Relaxed structures: P3121 AlPO4(0001) on Fm-3m PbPo(111)

2 cells of AlPO4(0001) on 2 of PbPo(111), with [2-1-10] along [1-10]; the film is strained by −4.1% and −4.1% in the plane and +2.0% along its normal. The learned potential PET-MAD placed the film on the substrate, for up to three pairs of terminations. DFT then relaxed up to 6 Å on each side of the interface, with the rest of the substrate held and the rest of the film rigid, and the same atoms of each slab alone.

The interface (12 Al, 48 O, 12 P, 12 Pb and 12 Po atoms), relaxed in r2SCAN+rVV10:
96
Lattice="-2.3456 4.0626 0 -7.0367 -4.0626 0 0 0 57.6" pbc="T T F"
Pb -2.402 4.026 6.508
Po -7.033 -1.356 8.038
Po -2.377 -1.361 8.022
Pb -2.432 1.31 9.799
Pb -7.075 1.331 10.264
Po -4.691 0 11.95
Po 0 0 11.95
Pb -7.037 -1.354 13.865
Pb -2.346 -1.354 13.865
Po -4.691 -2.708 15.78
Po -2.346 1.354 15.78
Pb -4.691 0 17.695
Pb 0 0 17.695
Po -7.037 -1.354 19.611
Po -2.346 -1.354 19.611
Pb -4.691 -2.708 21.526
Pb -2.346 1.354 21.526
Po -4.691 0 23.441
Po 0 0 23.441
Pb -7.002 -1.378 25.22
Pb -4.811 2.563 25.498
Po -7.219 1.244 27.149
Po -2.174 1.429 27.413
Pb -4.677 -0.107 28.717
O -2.813 -1.269 29.915
Al -1.799 2.164 29.965
O -7.229 -1.27 30.161
O -2.825 3.46 30.569
P -1.958 -0.716 30.991
O -5.146 -0.172 31.047
P -6.584 -0.482 31.344
O -2.346 0.834 31.351
O -7.386 0.8 31.586
O -4.362 2.594 32.33
O -6.774 -1.376 32.589
Al -3.386 1.247 32.893
Al -5.807 -2.735 33.047
O -9.064 0.015 33.693
O -4.269 -0.02 33.661
O -2.376 1.732 34.246
O -4.725 -2.348 34.352
P -4.19 -1.004 34.828
P -1.856 3.058 34.814
O -7.452 -1.225 35.292
O -2.761 -1.226 35.292
O -4.97 -0.476 36.031
O -2.625 3.587 36.031
Al -6.556 -0.685 36.689
Al -1.864 -0.685 36.689
O -7.14 0.79 37.375
O -2.449 0.79 37.375
O -6.607 -1.769 38.055
O -4.262 2.294 38.055
P -5.706 -2.894 38.538
P -3.36 1.168 38.538
O -8.952 0.031 39.003
O -4.261 0.031 39.003
O -4.837 -2.497 39.727
O -2.491 1.566 39.727
Al -4.209 -1.029 40.388
Al -1.864 3.034 40.388
O -7.317 -1.222 41.05
O -2.626 -1.222 41.05
O -5.096 -0.449 41.775
O -2.751 3.614 41.775
P -6.533 -0.669 42.237
P -1.842 -0.669 42.237
O -7.062 0.673 42.72
O -2.371 0.673 42.72
O -6.661 -1.647 43.401
O -4.316 2.416 43.401
Al -5.677 -2.891 44.088
Al -3.332 1.172 44.088
O -8.999 -0.095 44.746
O -4.308 -0.095 44.746
O -4.76 -2.385 45.484
O -2.414 1.677 45.484
P -1.916 3.028 45.926
P -4.223 -1.024 45.984
O -7.517 -1.222 46.382
O -2.844 -1.187 46.622
O -5.107 -0.45 47.111
O -2.735 3.614 47.056
Al -6.69 -0.639 47.764
Al -1.789 -0.638 48.071
O -7.35 0.859 48.501
O -2.7 0.775 48.612
O -6.962 -1.8 49.041
O -4.753 2.017 49.244
P -6.358 -3.119 49.527
O -2.613 3.866 49.516
Al -4.138 -2.077 49.772
O -4.538 -0.384 49.849
P -3.642 0.91 49.825
O -5.448 -2.842 50.752
O -3.135 1.319 51.123

The strained slab of P3121 AlPO4(0001) alone (12 Al, 48 O and 12 P atoms), relaxed in r2SCAN+rVV10:
72
Lattice="-2.3456 4.0626 0 -7.0367 -4.0626 0 0 0 34.56" pbc="T T F"
O -2.053 -0.774 6.554
O -6.675 -0.81 6.917
P -1.444 -0.506 7.842
O -2.221 3.694 7.818
Al -7.992 -1.559 7.896
P -5.976 -0.163 8.138
O -4.517 0.091 8.155
O -1.851 1.019 8.405
O -6.814 1.018 8.631
O -4.136 2.689 9.069
O -6.582 -1.384 9.167
Al -3.378 1.183 9.595
Al -5.612 -2.703 9.904
O -8.912 0.087 10.559
O -4.236 0.067 10.613
O -2.365 1.817 11.04
O -4.688 -2.279 11.28
P -4.137 -0.941 11.74
P -1.82 3.093 11.682
O -7.409 -1.183 12.182
O -2.717 -1.183 12.182
O -4.927 -0.433 12.92
O -2.581 3.629 12.92
Al -6.512 -0.643 13.579
Al -1.821 -0.643 13.579
O -7.097 0.832 14.264
O -2.406 0.832 14.264
O -6.564 -1.726 14.944
O -4.218 2.336 14.944
P -5.662 -2.852 15.428
P -3.317 1.211 15.428
O -8.909 0.073 15.892
O -4.218 0.073 15.892
O -4.793 -2.455 16.617
O -2.448 1.608 16.617
Al -4.166 -0.987 17.277
Al -1.82 3.076 17.277
O -7.274 -1.18 17.939
O -2.583 -1.18 17.939
O -5.053 -0.407 18.664
O -2.707 3.656 18.664
P -6.489 -0.627 19.126
P -1.798 -0.627 19.126
O -7.018 0.715 19.61
O -2.327 0.715 19.61
O -6.618 -1.605 20.291
O -4.272 2.458 20.291
Al -5.634 -2.849 20.977
Al -3.288 1.214 20.977
O -8.956 -0.053 21.635
O -4.265 -0.053 21.635
O -4.716 -2.343 22.373
O -2.371 1.72 22.373
P -1.873 3.07 22.815
P -4.179 -0.981 22.873
O -7.473 -1.179 23.271
O -2.8 -1.145 23.512
O -2.691 3.657 23.946
O -5.064 -0.408 24
Al -6.646 -0.597 24.653
Al -1.746 -0.595 24.96
O -7.306 0.901 25.39
O -2.657 0.818 25.502
O -6.919 -1.758 25.931
O -4.71 2.059 26.133
P -6.314 -3.077 26.417
O -2.569 3.908 26.405
Al -4.094 -2.034 26.661
O -4.494 -0.342 26.738
P -3.598 0.952 26.714
O -5.404 -2.8 27.642
O -3.091 1.361 28.012
